Relaxed point defects in InBiO2F2 (P21/c)

Each is one defect in a periodic cell, named by the atoms that it adds and removes. Nearby atoms may have rearranged, and its site needn't be the most stable one. Unless it was free, the lattice is the bulk crystal's, which may come from another functional.

O in place of one In atom (Bi16F32In15O33, charge -1), loosely relaxed in r2SCAN:
96
Lattice="-1.1026 0 10.9386 -10.3281 0 -5.8417 -0.5513 -10.9762 5.4693" pbc="T T T"
O -10.331 -4.149 -3.084
F -8.289 -1.148 -3.084
Bi -6.559 -2.78 -1.704
In -9.764 -5.68 -1.628
In -9.796 -0.301 -1.641
Bi -4.02 -0.036 -1.452
F -7.834 -4.791 -1.208
O -10.619 -9.658 -0.436
F -8.556 -7.156 -0.376
O -10.617 -4.225 -0.334
F -8.424 -1.623 -0.311
O -5.447 -1.385 -0.247
O -5.44 -4.098 -0.146
F -3.068 -0.696 0.837
Bi -6.813 -5.476 1.023
In -10.062 -8.116 1.063
In -10.1 -2.563 1.06
Bi -4.345 -2.686 1.339
F -8.173 -9.006 1.511
F -8.187 -3.523 1.51
F -8.806 -6.65 2.348
O -10.903 -4.213 2.367
F -8.714 -1.091 2.372
O -10.916 -9.637 2.494
O -5.709 -6.866 2.509
O -5.741 -1.38 2.466
O -5.723 -9.645 2.569
O -5.719 -4.13 2.558
F -2.613 -4.408 2.71
O -0.593 -1.438 2.661
F -3.294 -7.377 3.602
F -3.365 -2.076 3.644
Bi -7.081 -8.271 3.745
Bi -7.135 -2.758 3.696
In -10.299 -5.686 3.758
In -10.34 -0.287 3.772
In -1.394 -2.977 4.024
In -1.451 -8.395 4.051
Bi -4.613 -5.488 4.077
F -8.38 -4.792 4.219
F -8.516 -10.203 4.266
F -9.074 -7.105 5.066
O -11.139 -4.19 5.129
F -9.1 -1.653 5.116
O -6.005 -6.862 5.235
O -6.068 -1.383 5.187
O -11.121 -9.654 5.342
O -5.961 -9.597 5.282
O -5.983 -4.063 5.314
O -0.722 -1.508 5.34
O -0.831 -6.899 5.452
F -2.893 -3.91 5.459
F -2.881 -9.287 5.576
F -3.579 -6.244 6.267
Bi -7.365 -10.957 6.486
In -10.487 -7.891 6.543
Bi -7.337 -5.403 6.482
In -10.623 -2.602 6.534
F -4.092 -0.419 6.477
In -1.68 -10.837 6.771
Bi -4.882 -8.207 6.799
In -1.674 -5.368 6.765
Bi -4.854 -2.611 6.789
F -8.63 -8.871 6.967
F -8.691 -3.476 6.982
O -11.319 -9.64 7.665
F -9.348 -6.525 7.833
O -6.269 -6.824 7.982
O -6.232 -4.104 8.047
O -6.308 -1.374 7.963
O -6.234 -9.61 8.086
F -3.187 -9.851 8.174
O -1.08 -6.958 8.168
F -3.19 -4.404 8.176
O -0.978 -1.575 8.309
F -3.772 -7.332 8.853
F -3.909 -2.087 9.07
Bi -7.619 -8.263 9.229
In -2.01 -8.402 9.486
Bi -5.148 -5.496 9.526
In -1.932 -2.982 9.503
Bi -5.091 -10.975 9.667
F -9.028 -10.226 9.715
F -3.646 -9.139 10.674
O -6.507 -6.893 10.717
O -6.554 -9.589 10.796
O -1.352 -6.882 10.898
F -3.419 -3.915 10.929
O -1.409 -1.384 10.949
F -4.077 -6.284 11.775
Bi -7.959 -10.964 11.931
In -2.209 -5.338 12.236
O -1.514 -10.284 12.304
Bi -5.363 -8.261 12.298
O -1.609 -6.936 13.668
F -3.775 -9.707 13.878

O in place of one In atom (Bi16F32In15O33, charge -3), loosely relaxed in r2SCAN:
96
Lattice="-1.1026 0 10.9386 -10.3281 0 -5.8417 -0.5513 -10.9762 5.4693" pbc="T T T"
O -10.26 -4.104 -3.087
F -8.302 -1.154 -3.051
In -9.72 -5.714 -1.685
Bi -6.496 -2.769 -1.733
In -9.798 -0.148 -1.634
F -7.811 -4.786 -1.23
O -10.577 -4.27 -0.356
O -10.608 -9.676 -0.31
F -8.498 -7.142 -0.34
F -8.333 -1.615 -0.226
O -5.433 -1.36 -0.219
O -5.406 -4.065 -0.125
F -3.032 -0.685 0.845
Bi -6.79 -5.47 1.028
In -10.052 -2.64 0.979
In -10.018 -8.118 1.07
Bi -4.327 -2.671 1.346
F -8.104 -8.993 1.518
F -8.155 -3.538 1.519
O -10.894 -9.632 2.344
F -8.751 -6.647 2.377
O -10.843 -4.163 2.402
F -9.094 -1.248 2.402
O -5.717 -6.837 2.538
O -5.714 -1.365 2.473
O -5.712 -9.601 2.634
O -5.672 -4.099 2.559
O -0.587 -1.421 2.575
F -2.563 -4.363 2.744
F -3.235 -7.332 3.633
F -3.309 -2.021 3.667
In -10.379 -0.128 3.733
Bi -7.091 -8.236 3.77
In -10.275 -5.702 3.816
Bi -7.066 -2.779 3.787
Bi -4.559 -10.968 4.05
In -1.353 -8.413 4.009
In -1.338 -2.954 3.978
Bi -4.592 -5.473 4.095
F -8.326 -10.301 4.22
F -8.377 -4.778 4.234
O -11.041 -9.495 4.981
F -9.096 -7.083 5.108
O -11.091 -4.141 5.146
F -9.108 -1.572 5.146
O -6.042 -1.346 5.148
O -5.947 -9.614 5.325
O -5.947 -6.883 5.257
O -5.979 -4.103 5.278
O -0.579 -1.537 5.277
O -0.772 -6.914 5.443
F -2.877 -9.3 5.51
F -2.828 -3.859 5.492
F -3.526 -6.216 6.282
Bi -7.356 -10.964 6.456
In -10.629 -8.161 6.513
Bi -7.304 -5.381 6.502
In -10.573 -2.547 6.514
F -4.498 -0.095 6.582
In -1.658 -10.812 6.735
Bi -4.829 -8.192 6.819
In -1.602 -5.379 6.761
F -8.577 -8.911 6.899
F -8.618 -3.429 6.931
Bi -4.459 -2.378 6.944
O -2.581 -1.186 7.329
F -9.352 -6.624 7.848
O -11.277 -9.459 8.02
O -6.221 -6.857 7.979
O -1.4 -1.671 8.027
O -6.242 -1.356 8.029
O -6.214 -9.599 8.088
F -3.148 -4.33 8.133
O -6.243 -4.172 8.098
F -3.182 -9.846 8.181
O -1.015 -6.915 8.173
F -3.677 -7.303 8.807
Bi -7.666 -8.248 9.192
F -4.079 -2.277 9.304
In -1.933 -8.414 9.504
Bi -5.163 -5.512 9.536
Bi -5.148 -10.909 9.608
F -8.892 -10.316 9.635
In -1.953 -3.051 9.556
F -3.729 -9.064 10.665
O -6.552 -6.834 10.677
O -6.6 -9.507 10.776
O -1.381 -1.365 10.771
O -1.39 -6.806 10.899
F -3.363 -3.971 10.997
Bi -7.866 -10.973 11.934
F -4.127 -6.26 11.857
Bi -5.328 -8.286 12.321
In -2.169 -5.348 12.258
O -1.628 -6.864 13.637
F -3.846 -9.594 13.813

O in place of one In atom (Bi16F32In15O33, charge -2, atomic moments summing to 0.9 μB), loosely relaxed in r2SCAN:
96
Lattice="-1.1026 0 10.9386 -10.3281 0 -5.8417 -0.5513 -10.9762 5.4693" pbc="T T T"
O -10.278 -4.103 -3.104
F -8.305 -1.153 -3.018
In -9.724 -5.73 -1.701
Bi -6.559 -2.782 -1.677
In -9.818 -0.136 -1.628
Bi -4.011 -0.025 -1.461
F -7.793 -4.838 -1.241
O -10.551 -4.281 -0.372
O -10.588 -9.67 -0.28
F -8.503 -7.163 -0.346
F -8.332 -1.606 -0.229
O -5.448 -1.372 -0.216
O -5.399 -4.095 -0.123
F -3.005 -0.728 0.784
In -9.962 -2.674 0.937
Bi -6.768 -5.514 1.031
In -10.036 -8.086 1.085
Bi -4.332 -2.674 1.366
F -8.13 -8.979 1.546
F -8.081 -3.535 1.49
O -10.93 -9.6 2.357
F -8.764 -6.608 2.377
O -10.848 -4.05 2.368
F -9.121 -1.305 2.428
O -5.695 -6.862 2.54
O -5.721 -1.362 2.506
O -5.744 -9.609 2.64
O -5.681 -4.119 2.591
O -0.582 -1.408 2.577
F -2.585 -4.378 2.723
F -3.248 -7.374 3.628
F -3.29 -2.016 3.647
Bi -7.081 -2.771 3.749
Bi -7.105 -8.243 3.791
In -10.284 -5.659 3.804
In -10.301 -0.084 3.785
In -1.332 -8.419 4.018
In -1.342 -2.963 3.972
Bi -4.576 -5.51 4.088
F -8.344 -10.286 4.244
F -8.371 -4.751 4.245
O -11.057 -9.498 5.002
F -9.088 -7.044 5.104
O -11.124 -4.126 5.115
F -9.086 -1.545 5.19
O -6.061 -1.399 5.215
O -5.942 -9.607 5.337
O -5.974 -6.859 5.259
O -5.964 -4.065 5.34
O -0.578 -1.56 5.305
O -0.786 -6.907 5.444
F -2.874 -9.294 5.543
F -2.822 -3.883 5.465
F -3.542 -6.217 6.28
Bi -7.337 -10.932 6.478
In -10.612 -8.147 6.512
Bi -7.338 -5.429 6.501
In -10.579 -2.547 6.506
In -1.666 -10.806 6.732
In -1.619 -5.35 6.745
F -4.533 -0.117 6.69
Bi -4.82 -8.199 6.826
Bi -4.858 -2.586 6.828
F -8.524 -8.87 6.872
F -8.646 -3.45 6.96
O -2.363 -1.153 7.115
F -9.354 -6.616 7.82
O -6.235 -6.83 7.987
O -1.452 -1.466 8.043
O -6.355 -1.399 8.019
O -6.174 -9.598 8.12
O -11.192 -9.422 8.062
O -6.204 -4.104 8.057
F -3.225 -9.88 8.187
O -1.028 -6.858 8.177
F -3.129 -4.391 8.176
F -3.7 -7.331 8.835
Bi -7.647 -8.246 9.198
F -3.993 -2.163 9.16
In -1.933 -8.401 9.516
In -1.982 -3.018 9.522
F -8.804 -10.364 9.594
Bi -5.132 -5.519 9.554
Bi -5.119 -10.909 9.68
F -3.724 -9.111 10.673
O -6.515 -6.871 10.692
O -1.345 -1.357 10.734
O -6.593 -9.521 10.789
O -1.376 -6.797 10.895
F -3.404 -3.927 10.97
F -4.119 -6.272 11.808
Bi -7.907 -10.941 11.958
In -2.182 -5.342 12.24
Bi -5.325 -8.327 12.335
O -1.644 -6.862 13.627
F -3.775 -9.682 13.872

Bi in place of one F atom (Bi17F31In16O32, charge +2), loosely relaxed in r2SCAN:
96
Lattice="-1.1026 0 10.9386 -10.3281 0 -5.8417 -0.5513 -10.9762 5.4693" pbc="T T T"
O -10.348 -4.069 -3.07
F -8.245 -1.127 -3.109
In -9.723 -5.57 -1.654
Bi -6.618 -2.806 -1.745
In -9.709 -0.148 -1.738
F -7.804 -4.782 -1.211
F -8.486 -7.085 -0.355
F -8.53 -1.591 -0.365
O -10.43 -9.601 -0.276
O -10.633 -4.071 -0.35
O -5.43 -4.083 -0.158
O -5.617 -1.378 -0.199
F -3.09 -0.597 0.805
Bi -6.806 -5.442 1.009
In -9.966 -8.013 1.146
In -10.024 -2.568 1.05
Bi -4.337 -2.684 1.334
F -8.065 -8.906 1.495
F -8.076 -3.451 1.463
O -10.866 -9.54 2.389
F -8.763 -6.586 2.403
O -10.822 -4.068 2.406
F -8.884 -1.158 2.363
O -5.696 -6.854 2.512
O -5.816 -1.377 2.469
O -5.806 -9.609 2.58
O -5.644 -4.131 2.602
F -2.633 -4.348 2.701
O -0.54 -1.358 2.714
F -3.138 -8.255 3.409
F -3.304 -1.99 3.44
Bi -7.162 -8.19 3.725
Bi -7.124 -2.81 3.732
In -10.291 -5.664 3.844
In -10.188 -0.183 3.908
In -1.418 -2.901 3.998
Bi -4.705 -0.04 3.97
Bi -4.979 -10.975 4.149
Bi -4.599 -5.514 4.073
F -8.395 -10.227 4.215
In -1.195 -8.227 4.266
F -8.36 -4.807 4.258
O -11.159 -9.558 5.056
F -9.126 -7.135 5.137
F -9.059 -1.661 5.117
O -5.991 -6.866 5.237
O -11.119 -4.166 5.169
O -6.074 -1.427 5.228
O -6.12 -9.559 5.337
O -5.93 -4.152 5.28
F -2.933 -3.836 5.43
O -0.747 -1.363 5.397
O -0.69 -6.715 5.551
F -2.662 -9.032 5.818
F -3.591 -0.965 5.869
F -3.526 -6.231 6.281
Bi -7.533 -10.922 6.533
Bi -7.398 -5.487 6.491
In -10.69 -8.028 6.554
In -10.592 -2.569 6.569
In -1.66 -10.768 6.789
Bi -4.891 -8.179 6.823
In -1.655 -5.255 6.8
Bi -4.929 -2.736 6.752
F -8.687 -3.495 6.994
F -8.876 -9.002 7.074
F -9.375 -6.566 7.827
O -11.586 -9.58 7.966
O -6.351 -9.583 8.008
O -6.289 -6.838 7.984
O -6.289 -4.142 8.037
O -6.349 -1.366 7.976
O -1.042 -6.817 8.21
F -3.13 -4.363 8.213
F -3.15 -9.906 8.29
O -1.113 -1.42 8.314
F -3.82 -7.401 8.895
F -3.762 -1.969 9.006
Bi -7.699 -8.229 9.216
In -1.946 -8.322 9.419
Bi -5.16 -5.487 9.528
F -8.816 -10.34 9.606
In -1.874 -3.021 9.574
F -3.562 -9.217 10.736
O -6.549 -6.858 10.696
O -6.575 -9.596 10.766
O -1.426 -6.828 10.941
F -3.425 -3.854 10.933
O -1.339 -1.351 10.965
In -2.32 -10.759 11.672
F -4.16 -6.223 11.83
Bi -7.967 -10.946 11.932
Bi -5.484 -8.187 12.207
In -2.237 -5.307 12.261
O -1.642 -6.829 13.719
Bi -3.212 -10.874 14.176

Bi in place of one F atom (Bi17F31In16O32, charge +4), loosely relaxed in r2SCAN:
96
Lattice="-1.1026 0 10.9386 -10.3281 0 -5.8417 -0.5513 -10.9762 5.4693" pbc="T T T"
O -10.299 -4.159 -3.113
F -8.197 -1.167 -3.054
In -9.661 -5.645 -1.686
Bi -6.59 -2.813 -1.697
In -9.65 -0.166 -1.745
F -7.751 -4.82 -1.234
F -8.474 -7.096 -0.362
O -10.597 -4.12 -0.426
F -8.546 -1.595 -0.354
O -10.463 -9.554 -0.329
O -5.368 -4.073 -0.122
O -5.707 -1.371 -0.077
F -2.936 -0.718 0.71
Bi -6.783 -5.387 1.05
In -10.038 -2.636 0.955
In -9.963 -8.009 1.102
Bi -4.343 -2.661 1.382
F -8.098 -8.94 1.488
F -8.061 -3.329 1.55
O -10.779 -4.126 2.33
F -9.299 -1.081 2.289
O -10.853 -9.575 2.397
F -8.738 -6.59 2.379
O -5.688 -6.808 2.499
O -0.458 -1.437 2.539
O -5.813 -9.573 2.615
O -5.65 -4.071 2.638
O -5.752 -1.31 2.584
F -2.6 -4.353 2.677
F -3.276 -7.77 3.523
F -3.246 -1.946 3.553
Bi -7.171 -8.138 3.733
In -10.21 -5.656 3.779
Bi -7.044 -2.8 3.824
In -1.386 -2.952 3.929
In -10.112 -0.002 3.912
Bi -4.537 -5.527 4.098
Bi -5.131 -10.926 4.215
F -8.357 -10.229 4.235
In -1.32 -8.233 4.157
F -8.274 -4.826 4.227
O -11.052 -9.566 5.12
F -9.017 -7.153 5.139
O -11.043 -4.111 5.115
O -5.953 -6.846 5.24
F -9.218 -1.553 5.175
O -5.868 -4.088 5.337
O -5.951 -1.372 5.326
O -0.758 -1.362 5.264
F -2.883 -3.875 5.429
O -6.238 -9.504 5.454
F -2.731 -9.328 5.497
O -0.7 -6.76 5.466
F -3.472 -6.317 6.22
In -10.568 -7.961 6.448
Bi -7.315 -5.452 6.51
Bi -7.548 -10.926 6.648
In -10.506 -2.649 6.558
In -1.633 -5.308 6.724
In -1.645 -10.759 6.843
Bi -4.891 -8.173 6.849
Bi -4.884 -2.709 6.842
F -3.744 -0.167 6.842
F -8.567 -3.441 6.944
F -9.158 -9.174 7.379
F -9.295 -6.557 7.773
O -1.698 -1.651 7.858
O -6.247 -6.842 8.007
O -6.356 -1.367 8.047
O -6.289 -9.59 8.097
O -6.19 -4.108 8.05
F -3.154 -9.875 8.196
O -1.017 -6.857 8.165
F -3.129 -4.496 8.164
F -3.819 -7.472 8.99
Bi -2.813 -0.338 9.101
Bi -7.649 -8.198 9.29
F -4.006 -2.275 9.261
In -1.904 -8.343 9.447
In -1.892 -3.206 9.45
Bi -5.219 -10.939 9.547
F -8.659 -10.461 9.578
Bi -5.103 -5.489 9.581
O -1.473 -1.215 10.561
O -6.525 -6.837 10.743
O -6.563 -9.55 10.815
F -3.363 -9.303 10.837
O -1.325 -6.77 10.864
F -3.34 -3.99 10.942
In -2.163 -10.829 11.842
F -4.083 -6.295 11.818
Bi -7.931 -10.943 11.987
In -2.187 -5.348 12.239
Bi -5.459 -8.165 12.26
O -1.544 -6.959 13.647
O -1.769 -9.909 13.788

Bi in place of one F atom (Bi17F31In16O32, charge -2), loosely relaxed in r2SCAN:
96
Lattice="-1.1026 0 10.9386 -10.3281 0 -5.8417 -0.5513 -10.9762 5.4693" pbc="T T T"
O -10.337 -4.073 -3.082
F -8.264 -1.039 -3.131
In -9.823 -5.696 -1.769
In -9.763 -0.156 -1.653
Bi -6.518 -2.824 -1.637
Bi -4.047 -0.048 -1.318
F -7.8 -5.162 -1.239
O -10.791 -9.698 -0.403
O -10.545 -4.142 -0.361
F -8.563 -1.598 -0.424
O -5.352 -4.107 -0.167
O -5.51 -1.418 -0.16
F -3.049 -0.799 0.912
Bi -7.916 -8.353 1.047
In -10.51 -8.056 1.069
Bi -6.82 -5.528 1.095
In -10.002 -2.579 1.071
F -8.005 -3.379 1.398
Bi -4.331 -2.765 1.387
F -8.978 -5.848 2.179
F -8.859 -1.183 2.33
O -11.077 -9.63 2.429
O -10.923 -4.023 2.392
O -5.722 -1.366 2.528
O -5.615 -6.783 2.628
O -5.642 -9.694 2.661
O -5.634 -4.092 2.711
O -0.512 -1.406 2.738
F -2.586 -4.381 2.767
F -3.247 -2.044 3.564
F -3.356 -7.595 3.682
In -10.333 -5.616 3.813
Bi -7.053 -2.801 3.811
In -10.309 -0.157 3.804
Bi -7.094 -8.292 3.895
In -1.392 -8.421 3.977
In -1.349 -2.917 4.047
Bi -4.543 -0.058 4.112
F -8.379 -10.241 4.237
Bi -4.545 -5.546 4.164
F -8.414 -4.745 4.437
F -9.18 -7.295 4.653
O -11.159 -4.118 5.122
F -9.11 -1.572 5.111
O -11.124 -9.621 5.152
O -5.862 -1.506 5.221
O -5.899 -6.832 5.363
O -0.955 -6.774 5.385
O -5.962 -4.121 5.382
O -5.869 -9.711 5.467
F -2.836 -3.784 5.527
O -0.816 -1.357 5.467
F -2.97 -9.36 5.557
F -3.567 -6.151 6.447
F -3.556 -0.757 6.391
In -10.558 -2.577 6.548
Bi -7.335 -0.068 6.504
Bi -7.345 -10.943 6.581
In -10.585 -8.024 6.575
Bi -7.334 -5.471 6.556
In -1.723 -10.882 6.786
In -1.652 -5.233 6.78
F -8.562 -8.688 6.89
Bi -4.843 -8.214 6.879
Bi -4.856 -2.751 6.871
F -8.62 -3.398 6.987
F -9.685 -6.115 7.108
O -11.417 -9.599 7.828
O -6.193 -9.67 8.098
O -6.212 -6.821 8.051
O -6.248 -4.149 8.097
O -6.263 -1.451 8.111
F -3.261 -9.896 8.221
O -1.281 -6.817 8.233
F -3.163 -4.315 8.231
O -1.1 -1.369 8.213
F -10.005 -7.635 9.145
F -3.845 -2.032 9.125
F -3.925 -7.623 9.214
Bi -7.622 -8.302 9.295
F -8.8 -10.407 9.463
In -1.934 -2.89 9.523
In -1.969 -8.403 9.6
Bi -5.109 -5.551 9.588
O -6.4 -9.692 10.832
O -6.429 -6.886 10.759
O -1.376 -6.827 10.927
F -3.406 -9.387 11.026
F -3.417 -3.844 10.996
O -1.366 -1.383 10.952
F -4.124 -6.207 11.842
In -2.205 -5.3 12.224
In -2.185 -10.825 12.262
Bi -5.411 -8.211 12.347
O -1.806 -6.888 13.598
F -3.705 -9.897 13.723

Bi in place of one F atom (Bi17F31In16O32, charge -1, atomic moments summing to 0.9 μB), loosely relaxed in r2SCAN:
96
Lattice="-1.1026 0 10.9386 -10.3281 0 -5.8417 -0.5513 -10.9762 5.4693" pbc="T T T"
O -10.35 -4.086 -3.079
F -8.257 -1.047 -3.099
In -9.826 -5.703 -1.756
Bi -6.524 -2.814 -1.657
In -9.765 -0.161 -1.649
Bi -4.037 -0.045 -1.358
F -7.801 -5.107 -1.243
O -10.813 -9.705 -0.395
O -10.55 -4.155 -0.352
F -8.538 -1.587 -0.373
O -5.332 -4.09 -0.185
O -5.499 -1.382 -0.178
F -3.064 -0.782 0.879
Bi -7.955 -8.301 0.959
In -10.569 -8.071 1.053
Bi -6.779 -5.481 1.052
In -10 -2.584 1.076
F -8.042 -3.425 1.444
Bi -4.313 -2.748 1.373
O -11.094 -9.633 2.433
O -10.856 -4.078 2.399
F -8.825 -1.159 2.361
O -5.722 -1.362 2.521
O -5.65 -9.672 2.634
O -5.636 -6.81 2.561
F -8.655 -6.081 2.552
F -2.609 -4.386 2.744
O -5.633 -4.099 2.678
O -0.509 -1.413 2.732
F -3.369 -7.596 3.637
F -3.247 -2.04 3.555
In -10.301 -5.634 3.847
Bi -7.065 -2.795 3.795
In -10.318 -0.172 3.811
Bi -7.065 -8.272 3.877
In -1.411 -8.431 3.963
In -1.349 -2.924 4.045
Bi -4.551 -5.532 4.115
Bi -4.542 -0.058 4.096
F -8.404 -10.208 4.265
F -8.515 -4.584 4.572
F -9.085 -7.247 4.89
O -11.187 -4.131 5.132
F -9.093 -1.599 5.133
O -11.123 -9.625 5.161
O -5.901 -1.48 5.237
O -5.951 -6.878 5.281
O -5.956 -4.133 5.35
O -5.953 -9.624 5.389
O -1.017 -6.78 5.378
F -2.994 -9.361 5.514
F -2.848 -3.804 5.492
O -0.801 -1.368 5.461
F -3.543 -0.774 6.353
Bi -7.37 -10.968 6.546
F -3.633 -6.119 6.453
Bi -7.374 -5.441 6.534
In -10.564 -2.589 6.547
Bi -7.335 -0.044 6.513
In -10.577 -8.034 6.586
In -1.735 -10.903 6.784
In -1.669 -5.234 6.778
Bi -4.85 -2.754 6.846
Bi -4.822 -8.213 6.856
F -8.586 -8.759 6.992
F -8.638 -3.414 7.047
F -9.638 -6.155 7.242
O -11.427 -9.613 7.839
O -6.222 -6.839 8.004
O -6.188 -9.663 8.063
O -6.256 -4.142 8.079
O -6.259 -1.437 8.078
F -3.281 -9.895 8.183
O -1.254 -6.803 8.247
F -3.128 -4.284 8.206
O -1.076 -1.401 8.2
F -3.822 -1.999 9.091
Bi -7.55 -8.284 9.218
F -3.911 -7.61 9.174
F -10.023 -7.651 9.274
In -1.916 -2.907 9.515
F -8.872 -10.345 9.591
In -1.972 -8.405 9.611
Bi -5.092 -5.532 9.557
O -6.417 -6.869 10.718
O -6.423 -9.677 10.809
O -1.346 -6.839 10.931
O -1.358 -1.39 10.943
F -3.414 -9.402 10.993
F -3.441 -3.847 10.961
F -4.116 -6.213 11.801
In -2.214 -5.309 12.224
In -2.18 -10.839 12.256
Bi -5.4 -8.213 12.316
O -1.791 -6.901 13.597
F -3.717 -9.913 13.692

Bi in place of one O atom (Bi17F32In16O31, charge +1), relaxed in r2SCAN:
96
Lattice="-1.1026 0 10.9386 -10.3281 0 -5.8417 -0.5513 -10.9762 5.4693" pbc="T T T"
F -8.204 -1.086 -3.096
O -10.12 -3.96 -2.946
Bi -6.513 -2.783 -1.685
In -9.714 -0.246 -1.701
In -9.669 -5.551 -1.555
F -7.653 -4.926 -1.426
Bi -4.024 -0.047 -1.359
O -10.564 -9.608 -0.406
F -8.509 -1.732 -0.381
F -8.512 -7.062 -0.306
O -10.564 -4.133 -0.273
O -5.43 -1.392 -0.179
O -5.449 -4.057 -0.13
F -2.985 -0.808 0.809
In -9.999 -8.061 1.008
Bi -6.838 -5.426 1.079
In -9.999 -2.573 1.112
Bi -6.747 -0.006 1.073
Bi -4.348 -2.756 1.409
F -8.104 -8.961 1.509
F -4.037 -5.68 1.566
F -8.132 -3.502 1.555
O -10.813 -9.629 2.307
F -8.829 -6.581 2.358
O -10.91 -4.102 2.401
F -8.775 -1.15 2.373
O -5.997 -6.895 2.637
O -5.709 -1.362 2.562
O -5.833 -9.709 2.665
O -5.793 -4.107 2.668
O -0.506 -1.401 2.69
F -2.539 -4.108 2.91
F -3.499 -7.636 3.627
F -3.253 -1.878 3.667
In -10.303 -5.652 3.765
Bi -7.126 -2.773 3.834
In -10.265 -0.153 3.769
Bi -7.193 -8.322 3.895
In -1.369 -8.476 3.999
Bi -4.659 -5.576 4.021
In -1.348 -2.837 4.136
Bi -4.574 -0.041 4.128
F -8.383 -10.359 4.323
F -8.403 -4.742 4.268
O -11.099 -9.755 5.038
F -9.057 -7.026 5.058
O -11.054 -4.053 5.099
F -9.045 -1.535 5.108
O -6.037 -6.889 5.309
O -0.79 -6.804 5.262
O -5.964 -1.408 5.296
O -5.924 -9.624 5.372
O -6.001 -4.141 5.376
F -2.835 -9.383 5.469
O -0.753 -1.368 5.485
F -2.831 -3.791 5.577
In -10.323 -8.319 6.338
F -3.551 -6.207 6.273
F -3.557 -0.784 6.331
Bi -7.334 -5.444 6.539
In -10.45 -2.466 6.529
Bi -7.397 -0.035 6.523
In -1.637 -10.835 6.719
F -8.335 -8.751 6.784
Bi -4.846 -8.197 6.835
In -1.676 -5.314 6.76
Bi -4.835 -2.729 6.841
F -8.512 -3.352 6.886
O -11.285 -9.579 7.77
F -9.942 -6.765 7.795
O -6.201 -6.828 8.044
O -6.249 -1.397 8.013
F -3.147 -9.913 8.116
O -6.211 -9.594 8.091
O -1.066 -6.897 8.099
O -6.194 -4.171 8.126
O -1.04 -1.375 8.182
F -3.174 -4.449 8.312
F -3.79 -1.983 8.966
F -3.766 -7.525 9.051
Bi -7.64 -8.279 9.218
In -1.878 -8.531 9.34
In -1.905 -2.866 9.469
F -8.897 -10.253 9.627
Bi -5.175 -5.532 9.612
O -6.645 -6.9 10.716
O -6.625 -9.599 10.794
F -3.348 -9.562 10.772
O -1.232 -7.117 10.849
O -1.3 -1.335 10.902
F -3.429 -3.586 10.976
In -2.191 -10.849 12.222
Bi -5.771 -8.215 12.338
Bi -2.974 -7.191 12.295
In -2.149 -4.716 12.324
F -3.627 -10.028 13.724

Bi in place of one O atom (Bi17F32In16O31, charge +3), loosely relaxed in r2SCAN:
96
Lattice="-1.1026 0 10.9386 -10.3281 0 -5.8417 -0.5513 -10.9762 5.4693" pbc="T T T"
F -8.225 -1.112 -3.081
O -10.126 -3.973 -2.879
Bi -6.537 -2.795 -1.686
In -9.718 -0.264 -1.654
In -9.637 -5.551 -1.512
F -7.621 -4.962 -1.423
Bi -4.05 -0.088 -1.373
O -10.577 -9.704 -0.425
F -8.549 -1.7 -0.358
F -8.513 -7.083 -0.307
O -10.583 -4.154 -0.237
O -5.441 -1.408 -0.188
O -5.456 -4.078 -0.142
F -2.973 -0.823 0.787
In -9.97 -8.074 1.007
Bi -6.768 -0.029 1.048
Bi -6.846 -5.442 1.067
In -10.021 -2.545 1.126
F -3.753 -5.807 1.181
Bi -4.318 -2.773 1.375
F -8.1 -8.969 1.494
F -8.134 -3.497 1.54
O -10.806 -9.644 2.293
F -8.813 -6.579 2.348
O -10.952 -4.003 2.423
F -8.802 -1.178 2.417
O -5.694 -1.385 2.53
O -5.833 -9.713 2.641
O -5.898 -6.903 2.595
O -5.715 -4.156 2.625
O -0.515 -1.415 2.759
F -2.535 -4.138 2.855
F -3.087 -7.425 3.359
In -10.292 -5.604 3.711
F -3.29 -1.916 3.681
Bi -7.09 -2.803 3.778
Bi -7.171 -8.319 3.859
In -10.255 -0.323 3.932
Bi -4.642 -5.552 4.08
Bi -4.621 -0.069 4.106
In -1.495 -8.533 4.213
F -8.388 -4.722 4.216
In -1.387 -2.858 4.156
F -8.376 -10.335 4.292
F -9.022 -6.972 5.01
O -11.052 -9.776 5.117
O -11.041 -4.119 5.148
F -9.018 -1.629 5.145
O -0.765 -6.842 5.222
O -6.007 -6.905 5.288
O -5.959 -4.171 5.344
O -5.998 -1.429 5.289
O -5.943 -9.621 5.366
F -2.927 -9.355 5.545
F -2.886 -3.865 5.512
O -0.824 -1.391 5.539
In -10.275 -8.185 6.207
F -3.496 -6.314 6.205
F -3.651 -0.707 6.412
Bi -7.342 -5.441 6.525
Bi -7.427 -0.082 6.531
In -10.46 -2.537 6.6
In -1.696 -5.306 6.744
In -1.662 -10.904 6.787
F -8.412 -8.796 6.806
Bi -4.848 -2.726 6.834
Bi -4.91 -8.226 6.856
F -8.526 -3.394 6.932
F -9.947 -6.673 7.733
O -1.042 -6.877 8.027
O -6.264 -6.838 8.028
O -6.27 -1.405 8.01
F -3.163 -9.907 8.102
O -6.268 -9.62 8.086
O -6.226 -4.148 8.086
F -3.192 -4.469 8.239
O -1.059 -1.188 8.248
F -3.823 -2.044 9.022
Bi -7.697 -8.272 9.195
F -3.769 -7.515 9.243
In -1.867 -8.535 9.253
In -1.95 -2.901 9.527
F -9.039 -10.214 9.581
Bi -5.22 -5.509 9.588
F -3.3 -9.642 10.693
O -1.268 -7.085 10.704
O -6.691 -6.925 10.696
O -6.71 -9.63 10.763
F -3.381 -3.77 10.982
O -1.323 -1.436 10.988
Bi -2.994 -7.34 12.109
In -2.259 -10.811 12.21
Bi -5.823 -8.28 12.264
In -2.071 -4.851 12.416
O -1.596 -8.712 13.281
F -3.675 -10.013 13.825
